Relaxed structures: Fm-3m Al(111) on P-3m1 Ni2In3(0001)

7 cells of Al(111) on 3 of Ni2In3(0001), with [12-3] along [1-100]; the film is strained by +1.9% and +1.9% in the plane and −1.3% along its normal. The learned potential PET-MAD placed the film on the substrate, for up to three pairs of terminations. DFT then relaxed up to 6 Å on each side of the interface, with the rest of the substrate held and the rest of the film rigid, and the same atoms of each slab alone.

The interface (Al42In27Ni18), relaxed in r2SCAN+rVV10:
87
Lattice="0 7.5813 0 -6.5656 -3.7907 0 0 0 40.96" pbc="T T F"
In -6.559 -1.264 6.562
In -4.37 2.527 6.562
In -2.182 6.318 6.562
Ni -6.562 1.262 7.645
Ni -2.185 1.262 7.645
Ni -4.373 5.053 7.645
In -4.376 -0.002 8.357
In -6.564 3.789 8.357
In -2.187 3.789 8.357
Ni -4.377 2.526 9.216
Ni 0 2.526 9.216
Ni -2.188 6.316 9.216
In -2.188 1.263 10.257
In -4.377 5.054 10.257
In 0 5.054 10.257
In -2.188 -1.264 11.808
In -4.377 2.527 11.808
In 0 2.527 11.808
Ni -4.377 -2.527 12.925
Ni -2.188 1.264 12.925
Ni 0 5.054 12.925
In -4.377 0 13.67
In 0 0 13.67
In -2.188 3.791 13.67
Ni -2.188 -1.264 14.414
Ni -4.377 2.527 14.414
Ni 0 2.527 14.414
In -4.377 -2.527 15.532
In -2.188 1.264 15.532
In 0 5.054 15.532
In -4.379 2.531 17.049
In -0.003 2.531 17.04
In -2.19 -1.261 17.095
Ni -4.388 -2.525 18.181
Ni -6.562 1.262 18.181
Ni -2.188 1.279 18.178
In -4.353 0.004 18.933
In -2.2 3.819 18.939
In -0.015 7.566 18.934
Ni -6.565 -1.258 19.576
Ni -4.378 2.534 19.602
Ni -2.188 -1.257 19.776
In -4.479 -2.503 20.764
In -6.527 1.177 20.764
In -2.127 1.345 20.759
Al -2.183 -1.247 22.336
Al -4.982 -0.702 23.098
Al -0.305 0.923 23.09
Al -1.237 3.645 23.101
Al -3.19 1.435 23.235
Al -5.921 2.088 23.235
Al -3.982 4.13 23.242
Al -3.721 -1.767 25.378
Al -6.556 -1.253 25.396
Al -1.855 0.353 25.373
Al -0.952 5.26 25.377
Al -4.699 0.903 25.458
Al -2.77 3.068 25.462
Al -5.614 3.665 25.46
Al -5.295 -2.33 27.72
Al -3.42 -0.164 27.72
Al -6.233 0.377 27.72
Al -1.544 2.002 27.72
Al -4.357 2.544 27.72
Al -2.482 4.71 27.72
Al -0.606 6.876 27.72
Al -2.169 -1.247 29.986
Al -4.983 -0.706 29.986
Al -0.293 0.919 29.986
Al -3.107 1.46 29.986
Al -5.921 2.002 29.986
Al -1.231 3.627 29.986
Al -4.045 4.168 29.986
Al -3.731 -1.791 32.248
Al -6.545 -1.249 32.248
Al -1.855 0.375 32.248
Al -4.669 0.917 32.248
Al -2.793 3.083 32.248
Al -5.607 3.625 32.248
Al -0.917 5.249 32.248
Al -5.3 -2.334 34.54
Al -3.424 -0.168 34.54
Al -6.237 0.374 34.54
Al -1.548 1.998 34.54
Al -4.362 2.54 34.54
Al -2.486 4.706 34.54
Al -0.61 6.872 34.54

The strained slab of Fm-3m Al(111) alone (Al42), relaxed in r2SCAN+rVV10:
42
Lattice="0 7.5813 0 -6.5656 -3.7907 0 0 0 25.6" pbc="T T F"
Al -2.161 -1.202 7.061
Al -4.975 -0.66 7.061
Al -0.285 0.964 7.061
Al -3.099 1.506 7.061
Al -5.913 2.047 7.061
Al -1.223 3.672 7.061
Al -4.037 4.213 7.061
Al -3.727 -1.763 9.373
Al -6.541 -1.221 9.373
Al -1.851 0.403 9.373
Al -4.665 0.945 9.373
Al -2.789 3.111 9.373
Al -5.603 3.652 9.373
Al -0.913 5.277 9.373
Al -5.298 -2.311 11.667
Al -3.422 -0.145 11.667
Al -6.236 0.397 11.667
Al -1.546 2.022 11.667
Al -4.36 2.563 11.667
Al -2.484 4.729 11.667
Al -0.608 6.895 11.667
Al -2.172 -1.228 13.933
Al -4.985 -0.686 13.933
Al -0.296 0.939 13.933
Al -3.11 1.48 13.933
Al -5.923 2.022 13.933
Al -1.234 3.646 13.933
Al -4.048 4.188 13.933
Al -3.734 -1.771 16.196
Al -6.548 -1.23 16.196
Al -1.858 0.395 16.196
Al -4.672 0.936 16.196
Al -2.796 3.103 16.196
Al -5.61 3.644 16.196
Al -0.92 5.269 16.196
Al -5.302 -2.314 18.488
Al -3.426 -0.148 18.488
Al -6.24 0.393 18.488
Al -1.55 2.018 18.488
Al -4.364 2.559 18.488
Al -2.489 4.725 18.488
Al -0.613 6.891 18.488
